Relaxed structures from a DFT study of these cases:
- Mo(CO)6 adsorbed on amorphous Si2N2O with 1.7 NH2, 3.4 OH and 3.4 NH per nm²
- the reaction Mo(CO)6 → Mo(CO)5* + CO on amorphous Si2N2O with 1.7 NH2, 3.4 OH and 3.4 NH per nm²

They can include metastable forms and reference structures, such as a clean host or a free molecule. Learned potentials proposed many of the starting structures, and made any amorphous part.

A slab (C6H24MoN38O24Si35), relaxed in r2SCAN+rVV10 with the first 43 atoms held:
128
Lattice="10.922 0 0 0.0679 10.7905 0 0 0 32.5" pbc="T T F"
H 0.708 9.594 6
H 10.115 7.177 6.79
N 0.896 10.101 6.853
H 7.608 5.787 6.981
H 4.85 7.588 7.139
H 3.106 3.447 7.18
H 0.412 4.178 7.15
H 6.426 8.573 7.28
H 3.903 5.499 7.486
H 7.761 3.693 7.649
O 9.733 1.228 7.785
H 4.053 0.94 7.923
N 7.094 8.241 7.956
Si 10.594 10.637 7.956
N 2.712 3.195 8.079
Si 4.576 6.609 8.206
Si 7.427 6.565 8.23
Si 10.137 7.73 8.165
N 9.49 9.339 8.226
N 7.232 0.273 8.261
Si 1.631 9.395 8.302
H 3.095 9.39 8.338
N 7.762 3.068 8.436
Si 1.142 3.917 8.402
H 6.286 0.528 8.525
Si 8.35 1.5 8.583
N 0.922 7.84 8.628
Si 3.59 1.934 8.909
Si 7.85 9.495 8.861
N 6.018 6.035 9.082
N 8.939 6.819 9.06
N 0.775 10.541 9.269
N 3.588 7.161 9.469
O 0.424 2.97 9.571
N 1.164 5.246 9.554
Si 1.85 6.815 9.665
O 4.874 2.335 9.835
O 2.588 1.441 10.069
Si 8.107 3.356 10.133
N 8.503 1.684 10.304
N 9.365 4.446 10.44
Si 9.002 6.091 10.548
Si 0.161 4.258 10.594
Si 1.458 0.441 10.607
N 7.65 9.659 10.615
Si 6.161 5.467 10.729
N 6.686 3.829 10.955
Si 3.835 7.181 11.187
Si 7.763 0.538 11.257
Si 5.565 2.566 11.293
O 10.337 6.609 11.288
N 2.103 7.258 11.346
O 2.45 10.037 11.271
N 7.522 6.313 11.384
O 4.797 5.896 11.5
N 0.432 1.042 11.884
N 6.265 1.109 11.975
O 4.39 8.384 12.133
Si 1.805 8.782 12.065
N 0.134 9.111 12.071
O 4.596 3.365 12.303
N 0.429 4.018 12.319
Si 7.955 9.214 12.331
Si 10.423 7.643 12.548
N 8.797 10.731 12.538
Si 10.465 10.616 12.68
Si 0.837 2.416 12.867
Si 8.003 6.415 13.025
N 8.826 7.917 12.974
N 2.454 2.228 13.335
N 6.636 9.337 13.44
Si 5.928 0.187 13.47
Si 3.681 3.374 13.61
Si 10.748 5.074 13.695
N 8.989 5.152 13.731
N 0.365 6.742 13.695
N 2.309 8.678 13.716
Si 3.985 8.982 13.654
N 4.313 10.687 13.77
O 3.172 4.819 14.12
O 10.9 2.15 14.259
N 6.886 6.449 14.293
O 10.727 10.473 14.307
Si 3.248 1.132 14.432
O 6.607 1.03 14.705
Si 6.435 8.083 14.717
Si 1.374 7.671 14.77
N 4.368 2.43 14.893
O 6.757 3.755 14.9
N 4.762 8.184 14.931
Si 7.739 5.05 14.976
Si 0.329 0.883 15.232
N 0.587 4.577 15.153
Si 6.018 2.384 15.395
H 4.224 7.435 15.361
N 2.01 0.69 15.529
H 0.318 3.678 15.522
Si 2.228 5.004 15.471
H 10.809 9.118 15.498
N 2.334 6.674 15.794
O 0.493 8.473 15.89
O 7.255 8.483 16.08
H 2.221 0.008 16.248
H 7.913 7.837 16.361
H 3.33 3.38 16.463
N 8.404 5.263 16.527
H 9.407 5.4 16.569
H 9.538 0.906 16.656
O 10.498 0.974 16.66
O 2.765 4.125 16.726
H 2.103 6.895 16.758
O 5.41 5.638 17.033
N 6.318 2.249 17.07
H 8.097 4.67 17.283
O 4.48 10.285 17.334
H 6.13 1.354 17.497
H 5.991 2.988 17.675
C 5.229 6.444 17.824
C 4.641 9.368 17.998
O 1.824 7.123 19.226
C 6.956 8.237 19.249
O 8.072 8.466 19.197
C 2.935 7.382 19.281
Mo 4.939 7.818 19.312
C 5.263 6.327 20.686
C 4.668 9.145 20.86
O 5.45 5.498 21.448
O 4.517 9.877 21.723

A slab (C6H24MoN38O24Si35), relaxed in r2SCAN+rVV10 with the first 43 atoms held:
128
Lattice="10.922 0 0 0.0679 10.7905 0 0 0 32.5" pbc="T T F"
H 0.708 9.594 6
H 10.115 7.177 6.79
N 0.896 10.101 6.853
H 7.608 5.787 6.981
H 4.85 7.588 7.139
H 3.106 3.447 7.18
H 0.412 4.178 7.15
H 6.426 8.573 7.28
H 3.903 5.499 7.486
H 7.761 3.693 7.649
O 9.733 1.228 7.785
H 4.053 0.94 7.923
N 7.094 8.241 7.956
Si 10.594 10.637 7.956
N 2.712 3.195 8.079
Si 4.576 6.609 8.206
Si 7.427 6.565 8.23
Si 10.137 7.73 8.165
N 9.49 9.339 8.226
N 7.232 0.273 8.261
Si 1.631 9.395 8.302
H 3.095 9.39 8.338
N 7.762 3.068 8.436
Si 1.142 3.917 8.402
H 6.286 0.528 8.525
Si 8.35 1.5 8.583
N 0.922 7.84 8.628
Si 3.59 1.934 8.909
Si 7.85 9.495 8.861
N 6.018 6.035 9.082
N 8.939 6.819 9.06
N 0.775 10.541 9.269
N 3.588 7.161 9.469
O 0.424 2.97 9.571
N 1.164 5.246 9.554
Si 1.85 6.815 9.665
O 4.874 2.335 9.835
O 2.588 1.441 10.069
Si 8.107 3.356 10.133
N 8.503 1.684 10.304
N 9.365 4.446 10.44
Si 9.002 6.091 10.548
Si 0.161 4.258 10.594
Si 1.458 0.441 10.608
N 7.65 9.659 10.615
Si 6.161 5.467 10.728
N 6.686 3.829 10.955
Si 3.834 7.18 11.187
Si 7.763 0.538 11.257
Si 5.565 2.566 11.293
O 10.337 6.609 11.288
N 2.103 7.258 11.346
O 2.45 10.037 11.271
N 7.522 6.312 11.384
O 4.797 5.895 11.5
N 0.432 1.042 11.885
N 6.265 1.109 11.975
O 4.389 8.383 12.134
Si 1.805 8.782 12.066
N 0.134 9.111 12.071
O 4.596 3.366 12.304
N 0.428 4.018 12.319
Si 7.955 9.214 12.331
Si 10.423 7.643 12.548
N 8.797 10.732 12.538
Si 10.465 10.616 12.68
Si 0.838 2.416 12.867
Si 8.002 6.415 13.023
N 8.825 7.917 12.974
N 2.454 2.229 13.335
N 6.636 9.337 13.44
Si 5.928 0.187 13.47
Si 3.682 3.375 13.61
Si 10.748 5.074 13.695
N 8.988 5.153 13.732
N 0.364 6.742 13.695
N 2.309 8.679 13.717
Si 3.985 8.982 13.655
N 4.313 10.688 13.77
O 3.172 4.82 14.12
O 10.901 2.15 14.26
N 6.882 6.448 14.289
O 10.727 10.473 14.307
Si 3.248 1.133 14.432
O 6.607 1.03 14.705
Si 6.435 8.083 14.715
Si 1.373 7.672 14.771
N 4.368 2.431 14.893
O 6.76 3.755 14.904
N 4.763 8.186 14.933
Si 7.737 5.053 14.976
Si 0.329 0.882 15.232
N 0.587 4.577 15.153
Si 6.019 2.384 15.396
H 4.225 7.436 15.362
N 2.011 0.689 15.528
H 0.319 3.678 15.522
Si 2.228 5.005 15.471
H 10.806 9.118 15.5
N 2.333 6.675 15.795
O 0.492 8.474 15.891
O 7.263 8.478 16.075
H 2.221 0.006 16.246
H 7.906 7.818 16.361
H 3.334 3.384 16.462
N 8.401 5.28 16.526
H 9.405 5.412 16.566
H 9.539 0.905 16.657
O 10.499 0.973 16.66
O 2.765 4.125 16.725
H 2.103 6.896 16.759
O 5.398 5.629 17.032
N 6.318 2.248 17.071
H 8.093 4.696 17.288
O 4.507 10.29 17.332
H 6.12 1.355 17.5
H 6.001 2.992 17.675
C 5.229 6.44 17.821
C 4.673 9.372 17.993
O 1.838 7.166 19.231
C 6.987 8.203 19.245
O 8.107 8.407 19.192
C 2.953 7.411 19.283
Mo 4.961 7.821 19.307
C 5.255 6.329 20.687
C 4.705 9.154 20.852
O 5.415 5.5 21.455
O 4.56 9.887 21.715

A slab (C6H24MoN38O24Si35), relaxed in r2SCAN+rVV10 with the first 43 atoms held:
128
Lattice="10.922 0 0 0.0679 10.7905 0 0 0 32.5" pbc="T T F"
H 0.708 9.594 6
H 10.115 7.177 6.79
N 0.896 10.101 6.853
H 7.608 5.787 6.981
H 4.85 7.588 7.139
H 3.106 3.447 7.18
H 0.412 4.178 7.15
H 6.426 8.573 7.28
H 3.903 5.499 7.486
H 7.761 3.693 7.649
O 9.733 1.228 7.785
H 4.053 0.94 7.923
N 7.094 8.241 7.956
Si 10.594 10.637 7.956
N 2.712 3.195 8.079
Si 4.576 6.609 8.206
Si 7.427 6.565 8.23
Si 10.137 7.73 8.165
N 9.49 9.339 8.226
N 7.232 0.273 8.261
Si 1.631 9.395 8.302
H 3.095 9.39 8.338
N 7.762 3.068 8.436
Si 1.142 3.917 8.402
H 6.286 0.528 8.525
Si 8.35 1.5 8.583
N 0.922 7.84 8.628
Si 3.59 1.934 8.909
Si 7.85 9.495 8.861
N 6.018 6.035 9.082
N 8.939 6.819 9.06
N 0.775 10.541 9.269
N 3.588 7.161 9.469
O 0.424 2.97 9.571
N 1.164 5.246 9.554
Si 1.85 6.815 9.665
O 4.874 2.335 9.835
O 2.588 1.441 10.069
Si 8.107 3.356 10.133
N 8.503 1.684 10.304
N 9.365 4.446 10.44
Si 9.002 6.091 10.548
Si 0.161 4.258 10.594
Si 1.458 0.439 10.609
N 7.654 9.66 10.611
Si 6.163 5.467 10.729
N 6.687 3.829 10.953
Si 3.83 7.172 11.189
Si 7.767 0.539 11.258
Si 5.567 2.568 11.289
O 10.335 6.61 11.291
N 2.1 7.254 11.347
O 2.448 10.032 11.27
N 7.524 6.31 11.388
O 4.796 5.889 11.497
N 0.433 1.04 11.89
N 6.268 1.112 11.974
O 4.381 8.365 12.148
Si 1.803 8.778 12.069
N 0.133 9.108 12.08
O 4.591 3.367 12.289
N 0.417 4.022 12.321
Si 7.958 9.207 12.317
N 8.796 10.726 12.54
Si 10.423 7.638 12.556
Si 10.464 10.614 12.685
Si 0.832 2.423 12.865
Si 8.006 6.411 13.031
N 8.823 7.915 12.975
N 2.451 2.237 13.325
Si 5.913 0.169 13.443
N 6.623 9.326 13.403
Si 3.685 3.376 13.6
Si 10.738 5.071 13.719
N 0.361 6.74 13.708
N 2.301 8.676 13.723
Si 3.975 8.974 13.662
N 4.3 10.681 13.738
N 8.978 5.155 13.764
O 3.194 4.823 14.114
O 10.898 2.149 14.259
N 6.855 6.448 14.275
O 10.716 10.475 14.319
Si 3.248 1.131 14.402
O 6.588 0.958 14.722
Si 6.437 8.088 14.69
O 6.8 3.68 14.774
Si 1.369 7.668 14.782
N 4.382 2.413 14.867
Si 7.666 5.047 14.97
N 4.772 8.22 14.959
N 0.623 4.561 15.142
Si 0.344 0.886 15.225
Si 6.037 2.361 15.354
H 4.245 7.477 15.415
N 2.024 0.68 15.508
Si 2.252 5.009 15.467
H 10.793 9.105 15.497
H 0.323 3.707 15.582
N 2.35 6.679 15.786
O 0.493 8.483 15.903
O 7.392 8.424 15.979
H 2.3 10.77 16.21
H 7.398 9.34 16.27
H 3.365 3.391 16.465
N 8.007 5.232 16.615
H 9.57 1.007 16.663
O 10.532 0.993 16.669
O 2.821 4.151 16.724
H 2.218 6.911 16.763
H 8.434 6.105 16.892
N 6.382 2.308 17.022
H 8.399 4.458 17.131
H 6.116 1.498 17.562
H 6.251 3.151 17.563
O 8.433 10.26 18.03
O 10.704 6.181 18.131
O 2.135 9.974 18.291
C 9.214 9.725 18.676
C 10.637 7.136 18.752
C 1.221 9.583 18.853
Mo 10.561 8.827 19.922
C 9.001 8.023 20.991
C 10.53 10.52 21.083
C 0.967 7.968 21.239
O 8.133 7.572 21.578
O 10.448 0.676 21.721
O 1.699 7.499 21.978

A slab (C6H24MoN38O24Si35), relaxed in r2SCAN+rVV10 with the first 43 atoms held:
128
Lattice="10.922 0 0 0.0679 10.7905 0 0 0 32.5" pbc="T T F"
H 0.708 9.594 6
H 10.115 7.177 6.79
N 0.896 10.101 6.853
H 7.608 5.787 6.981
H 4.85 7.588 7.139
H 3.106 3.447 7.18
H 0.412 4.178 7.15
H 6.426 8.573 7.28
H 3.903 5.499 7.486
H 7.761 3.693 7.649
O 9.733 1.228 7.785
H 4.053 0.94 7.923
N 7.094 8.241 7.956
Si 10.594 10.637 7.956
N 2.712 3.195 8.079
Si 4.576 6.609 8.206
Si 7.427 6.565 8.23
Si 10.137 7.73 8.165
N 9.49 9.339 8.226
N 7.232 0.273 8.261
Si 1.631 9.395 8.302
H 3.095 9.39 8.338
N 7.762 3.068 8.436
Si 1.142 3.917 8.402
H 6.286 0.528 8.525
Si 8.35 1.5 8.583
N 0.922 7.84 8.628
Si 3.59 1.934 8.909
Si 7.85 9.495 8.861
N 6.018 6.035 9.082
N 8.939 6.819 9.06
N 0.775 10.541 9.269
N 3.588 7.161 9.469
O 0.424 2.97 9.571
N 1.164 5.246 9.554
Si 1.85 6.815 9.665
O 4.874 2.335 9.835
O 2.588 1.441 10.069
Si 8.107 3.356 10.133
N 8.503 1.684 10.304
N 9.365 4.446 10.44
Si 9.002 6.091 10.548
Si 0.161 4.258 10.594
Si 1.458 0.441 10.607
N 7.651 9.659 10.615
Si 6.162 5.467 10.729
N 6.686 3.829 10.955
Si 3.834 7.18 11.187
Si 7.763 0.538 11.257
Si 5.565 2.566 11.293
O 10.337 6.609 11.288
N 2.103 7.258 11.346
O 2.45 10.037 11.271
N 7.522 6.313 11.385
O 4.797 5.896 11.5
N 0.432 1.042 11.884
N 6.265 1.109 11.975
O 4.389 8.383 12.134
Si 1.806 8.782 12.066
N 0.135 9.111 12.071
O 4.595 3.365 12.303
N 0.429 4.018 12.319
Si 7.955 9.214 12.33
Si 10.424 7.643 12.548
N 8.797 10.732 12.539
Si 10.465 10.616 12.679
Si 0.837 2.416 12.866
Si 8.004 6.416 13.025
N 8.826 7.918 12.974
N 2.454 2.228 13.335
N 6.636 9.336 13.439
Si 5.927 0.187 13.469
Si 3.681 3.375 13.61
Si 10.749 5.074 13.694
N 8.99 5.152 13.731
N 0.365 6.742 13.695
N 2.309 8.678 13.717
Si 3.985 8.982 13.654
N 4.313 10.687 13.769
O 3.172 4.82 14.12
O 10.9 2.15 14.259
N 6.888 6.449 14.294
O 10.728 10.473 14.307
Si 3.248 1.132 14.431
O 6.606 1.029 14.705
Si 6.435 8.084 14.716
Si 1.373 7.671 14.771
N 4.368 2.43 14.893
O 6.756 3.754 14.894
N 4.763 8.185 14.932
Si 7.739 5.048 14.975
Si 0.329 0.883 15.232
N 0.587 4.577 15.152
Si 6.018 2.385 15.393
H 4.225 7.435 15.362
N 2.011 0.69 15.529
H 0.318 3.678 15.523
Si 2.228 5.005 15.471
H 10.812 9.122 15.494
N 2.333 6.674 15.795
O 0.49 8.474 15.889
O 7.255 8.489 16.078
H 2.221 0.008 16.249
H 7.928 7.855 16.352
H 3.333 3.382 16.461
N 8.403 5.251 16.527
H 9.404 5.397 16.572
H 9.538 0.907 16.655
O 10.498 0.973 16.659
O 2.765 4.124 16.725
H 2.105 6.896 16.759
O 5.397 5.629 17.025
N 6.32 2.253 17.068
H 8.1 4.647 17.277
O 4.505 10.282 17.337
H 6.131 1.36 17.497
H 5.992 2.994 17.671
C 5.236 6.437 17.818
C 4.677 9.365 17.999
C 7.003 8.203 19.227
O 8.121 8.413 19.164
O 1.859 7.145 19.257
C 2.973 7.393 19.301
Mo 4.98 7.814 19.309
C 5.305 6.322 20.683
C 4.738 9.144 20.86
O 5.488 5.493 21.446
O 4.606 9.875 21.726

A slab (C6H24MoN38O24Si35), relaxed in r2SCAN+rVV10 with the first 43 atoms held:
128
Lattice="10.922 0 0 0.0679 10.7905 0 0 0 32.5" pbc="T T F"
H 0.708 9.594 6
H 10.115 7.177 6.79
N 0.896 10.101 6.853
H 7.608 5.787 6.981
H 4.85 7.588 7.139
H 3.106 3.447 7.18
H 0.412 4.178 7.15
H 6.426 8.573 7.28
H 3.903 5.499 7.486
H 7.761 3.693 7.649
O 9.733 1.228 7.785
H 4.053 0.94 7.923
N 7.094 8.241 7.956
Si 10.594 10.637 7.956
N 2.712 3.195 8.079
Si 4.576 6.609 8.206
Si 7.427 6.565 8.23
Si 10.137 7.73 8.165
N 9.49 9.339 8.226
N 7.232 0.273 8.261
Si 1.631 9.395 8.302
H 3.095 9.39 8.338
N 7.762 3.068 8.436
Si 1.142 3.917 8.402
H 6.286 0.528 8.525
Si 8.35 1.5 8.583
N 0.922 7.84 8.628
Si 3.59 1.934 8.909
Si 7.85 9.495 8.861
N 6.018 6.035 9.082
N 8.939 6.819 9.06
N 0.775 10.541 9.269
N 3.588 7.161 9.469
O 0.424 2.97 9.571
N 1.164 5.246 9.554
Si 1.85 6.815 9.665
O 4.874 2.335 9.835
O 2.588 1.441 10.069
Si 8.107 3.356 10.133
N 8.503 1.684 10.304
N 9.365 4.446 10.44
Si 9.002 6.091 10.548
Si 0.161 4.258 10.594
Si 1.458 0.44 10.608
N 7.65 9.658 10.615
Si 6.161 5.466 10.728
N 6.686 3.828 10.954
Si 3.834 7.18 11.189
Si 7.763 0.537 11.256
Si 5.565 2.566 11.292
O 10.337 6.609 11.288
N 2.103 7.258 11.347
O 2.45 10.036 11.273
N 7.521 6.312 11.382
O 4.796 5.894 11.499
N 0.433 1.041 11.886
N 6.264 1.107 11.97
O 4.387 8.377 12.146
Si 1.806 8.781 12.07
N 0.134 9.11 12.075
O 4.6 3.368 12.304
N 0.427 4.019 12.319
Si 7.954 9.212 12.33
Si 10.422 7.641 12.549
N 8.796 10.73 12.537
Si 10.464 10.616 12.681
Si 0.837 2.417 12.865
Si 7.999 6.413 13.023
N 8.824 7.915 12.974
N 2.455 2.235 13.329
N 6.635 9.335 13.438
Si 5.926 0.184 13.463
Si 3.683 3.38 13.608
Si 10.746 5.073 13.695
N 8.986 5.151 13.732
N 0.365 6.739 13.695
N 2.307 8.678 13.723
Si 3.983 8.983 13.664
N 4.311 10.69 13.767
O 3.172 4.824 14.12
O 10.901 2.151 14.258
N 6.872 6.442 14.282
O 10.723 10.475 14.309
Si 3.244 1.137 14.424
O 6.61 1.027 14.695
Si 6.438 8.081 14.717
Si 1.365 7.673 14.775
N 4.367 2.433 14.893
O 6.756 3.749 14.909
Si 7.731 5.05 14.973
N 4.767 8.205 14.953
Si 0.33 0.884 15.231
N 0.587 4.576 15.154
Si 6.017 2.375 15.394
H 4.231 7.456 15.388
N 2.011 0.693 15.521
H 0.324 3.674 15.518
Si 2.228 5.008 15.471
H 10.788 9.113 15.49
N 2.329 6.677 15.799
O 0.468 8.467 15.886
O 7.291 8.461 16.063
H 2.283 10.789 16.231
H 7.902 7.774 16.355
H 3.329 3.382 16.454
N 8.405 5.282 16.519
H 9.413 5.383 16.548
H 9.545 0.881 16.664
O 10.502 0.976 16.661
O 2.775 4.133 16.726
H 2.118 6.901 16.766
O 5.444 5.64 16.999
N 6.309 2.196 17.064
H 8.089 4.707 17.286
H 6.281 1.268 17.459
H 5.942 2.87 17.718
O 2.983 9.474 17.767
C 5.243 6.362 17.863
C 3.64 8.762 18.374
O 7.202 9.627 18.905
C 6.386 8.851 19.081
Mo 4.845 7.541 19.486
C 3.263 6.3 19.917
O 2.379 5.621 20.16
C 6.126 6.356 20.575
O 6.852 5.695 21.157
C 4.405 8.638 21.169
O 4.154 9.242 22.104

A slab (C6H24MoN38O24Si35), relaxed in r2SCAN+rVV10 with the first 43 atoms held:
128
Lattice="10.922 0 0 0.0679 10.7905 0 0 0 32.5" pbc="T T F"
H 0.708 9.594 6
H 10.115 7.177 6.79
N 0.896 10.101 6.853
H 7.608 5.787 6.981
H 4.85 7.588 7.139
H 3.106 3.447 7.18
H 0.412 4.178 7.15
H 6.426 8.573 7.28
H 3.903 5.499 7.486
H 7.761 3.693 7.649
O 9.733 1.228 7.785
H 4.053 0.94 7.923
N 7.094 8.241 7.956
Si 10.594 10.637 7.956
N 2.712 3.195 8.079
Si 4.576 6.609 8.206
Si 7.427 6.565 8.23
Si 10.137 7.73 8.165
N 9.49 9.339 8.226
N 7.232 0.273 8.261
Si 1.631 9.395 8.302
H 3.095 9.39 8.338
N 7.762 3.068 8.436
Si 1.142 3.917 8.402
H 6.286 0.528 8.525
Si 8.35 1.5 8.583
N 0.922 7.84 8.628
Si 3.59 1.934 8.909
Si 7.85 9.495 8.861
N 6.018 6.035 9.082
N 8.939 6.819 9.06
N 0.775 10.541 9.269
N 3.588 7.161 9.469
O 0.424 2.97 9.571
N 1.164 5.246 9.554
Si 1.85 6.815 9.665
O 4.874 2.335 9.835
O 2.588 1.441 10.069
Si 8.107 3.356 10.133
N 8.503 1.684 10.304
N 9.365 4.446 10.44
Si 9.002 6.091 10.548
Si 0.161 4.258 10.594
Si 1.458 0.44 10.607
N 7.651 9.659 10.615
Si 6.162 5.467 10.729
N 6.686 3.829 10.955
Si 3.834 7.18 11.187
Si 7.763 0.538 11.257
Si 5.565 2.566 11.293
O 10.337 6.609 11.288
N 2.103 7.258 11.346
O 2.45 10.037 11.271
N 7.522 6.313 11.385
O 4.797 5.895 11.5
N 0.432 1.042 11.885
N 6.265 1.109 11.974
O 4.389 8.383 12.134
Si 1.806 8.782 12.066
N 0.135 9.111 12.072
O 4.596 3.366 12.304
N 0.429 4.018 12.319
Si 7.955 9.214 12.33
Si 10.424 7.643 12.548
N 8.797 10.731 12.539
Si 10.465 10.616 12.68
Si 0.838 2.416 12.867
Si 8.004 6.415 13.025
N 8.826 7.917 12.974
N 2.454 2.228 13.335
N 6.636 9.336 13.438
Si 5.928 0.186 13.469
Si 3.682 3.375 13.611
Si 10.749 5.074 13.694
N 8.99 5.152 13.731
N 0.366 6.742 13.695
N 2.31 8.678 13.717
Si 3.985 8.981 13.654
N 4.313 10.687 13.77
O 3.173 4.819 14.121
O 10.902 2.15 14.26
N 6.888 6.448 14.293
O 10.726 10.474 14.308
Si 3.248 1.132 14.432
O 6.609 1.028 14.705
Si 6.436 8.083 14.715
Si 1.374 7.671 14.771
N 4.369 2.429 14.893
O 6.758 3.753 14.896
N 4.763 8.185 14.932
Si 7.74 5.049 14.975
Si 0.33 0.883 15.233
N 0.588 4.577 15.153
Si 6.02 2.383 15.393
H 4.226 7.435 15.362
N 2.011 0.689 15.528
H 0.319 3.678 15.523
Si 2.229 5.005 15.471
H 10.811 9.122 15.494
N 2.333 6.674 15.796
O 0.49 8.474 15.889
O 7.258 8.486 16.077
H 2.221 0.006 16.247
H 7.927 7.849 16.351
H 3.334 3.382 16.462
N 8.404 5.257 16.527
H 9.405 5.398 16.57
H 9.54 0.908 16.657
O 10.499 0.974 16.661
O 2.766 4.124 16.726
H 2.106 6.896 16.76
O 5.399 5.627 17.02
N 6.321 2.25 17.068
H 8.099 4.658 17.28
O 4.514 10.28 17.339
H 6.129 1.356 17.497
H 5.996 2.991 17.672
C 5.244 6.435 17.814
C 4.685 9.363 18.001
O 8.135 8.409 19.147
C 7.017 8.201 19.214
O 1.875 7.134 19.271
C 2.988 7.387 19.31
Mo 4.995 7.81 19.308
C 5.335 6.316 20.674
C 4.768 9.133 20.866
O 5.534 5.486 21.433
O 4.644 9.86 21.737

A slab (C5H24MoN38O23Si35), relaxed in r2SCAN+rVV10 with the first 43 atoms held:
126
Lattice="10.922 0 0 0.0679 10.7905 0 0 0 32.5" pbc="T T F"
H 0.708 9.594 6
H 10.115 7.177 6.79
N 0.896 10.101 6.853
H 7.608 5.787 6.981
H 4.85 7.588 7.139
H 3.106 3.447 7.18
H 0.412 4.178 7.15
H 6.426 8.573 7.28
H 3.903 5.499 7.486
H 7.761 3.693 7.649
O 9.733 1.228 7.785
H 4.053 0.94 7.923
N 7.094 8.241 7.956
Si 10.594 10.637 7.956
N 2.712 3.195 8.079
Si 4.576 6.609 8.206
Si 7.427 6.565 8.23
Si 10.137 7.73 8.165
N 9.49 9.339 8.226
N 7.232 0.273 8.261
Si 1.631 9.395 8.302
H 3.095 9.39 8.338
N 7.762 3.068 8.436
Si 1.142 3.917 8.402
H 6.286 0.528 8.525
Si 8.35 1.5 8.583
N 0.922 7.84 8.628
Si 3.59 1.934 8.909
Si 7.85 9.495 8.861
N 6.018 6.035 9.082
N 8.939 6.819 9.06
N 0.775 10.541 9.269
N 3.588 7.161 9.469
O 0.424 2.97 9.571
N 1.164 5.246 9.554
Si 1.85 6.815 9.665
O 4.874 2.335 9.835
O 2.588 1.441 10.069
Si 8.107 3.356 10.133
N 8.503 1.684 10.304
N 9.365 4.446 10.44
Si 9.002 6.091 10.548
Si 0.161 4.258 10.594
Si 1.457 0.44 10.61
N 7.657 9.659 10.61
Si 6.163 5.469 10.73
N 6.687 3.83 10.955
Si 3.831 7.177 11.19
Si 7.765 0.541 11.261
Si 5.562 2.57 11.292
O 10.332 6.622 11.285
N 2.1 7.261 11.346
O 2.447 10.036 11.278
N 7.524 6.317 11.39
O 4.799 5.896 11.5
N 0.424 1.038 11.885
N 6.265 1.111 11.976
Si 1.808 8.781 12.079
N 0.138 9.112 12.106
O 4.383 8.368 12.154
O 4.583 3.369 12.288
N 0.429 4.018 12.312
Si 7.964 9.205 12.311
N 8.794 10.725 12.541
Si 10.431 7.635 12.561
Si 10.463 10.621 12.698
Si 0.831 2.417 12.859
Si 8.017 6.407 13.03
N 8.831 7.918 12.994
N 2.448 2.216 13.311
N 6.63 9.325 13.4
Si 5.92 0.18 13.462
Si 3.67 3.368 13.597
N 8.994 5.144 13.73
Si 10.754 5.058 13.702
N 0.377 6.721 13.69
N 2.309 8.668 13.732
Si 3.979 8.973 13.673
N 4.308 10.674 13.767
O 3.168 4.812 14.113
O 10.883 2.165 14.243
N 6.9 6.443 14.303
O 10.701 10.505 14.338
Si 3.237 1.125 14.418
O 6.596 0.999 14.718
Si 6.433 8.076 14.656
O 6.717 3.73 14.773
Si 1.37 7.652 14.783
N 4.359 2.413 14.866
Si 7.726 4.994 14.955
N 4.784 8.191 14.959
N 0.604 4.564 15.148
Si 0.325 0.928 15.247
Si 6.004 2.381 15.363
H 4.253 7.441 15.4
H 10.912 9.212 15.396
N 2.003 0.702 15.519
Si 2.239 4.995 15.479
H 0.282 3.729 15.608
N 2.341 6.667 15.797
O 0.438 8.473 15.844
H 8.29 8.589 15.822
O 7.339 8.568 15.976
H 2.231 0.111 16.311
H 3.319 3.355 16.488
N 8.302 5 16.532
O 10.551 1.05 16.694
O 2.782 4.123 16.729
H 9.597 1.087 16.8
H 9.166 5.45 16.791
H 2.217 6.91 16.774
N 6.31 2.35 17.036
H 8.027 4.278 17.18
H 6.236 1.471 17.527
H 5.923 3.09 17.608
O 4.102 10.207 17.602
C 5.052 9.586 17.787
O 5.282 5.704 17.895
C 5.785 6.733 17.97
Mo 6.741 8.528 18.211
C 7.797 10.236 18.542
C 8.425 7.475 18.713
O 8.333 0.395 18.773
O 9.351 6.889 19.045
C 6.216 8.523 20.1
O 5.904 8.521 21.208
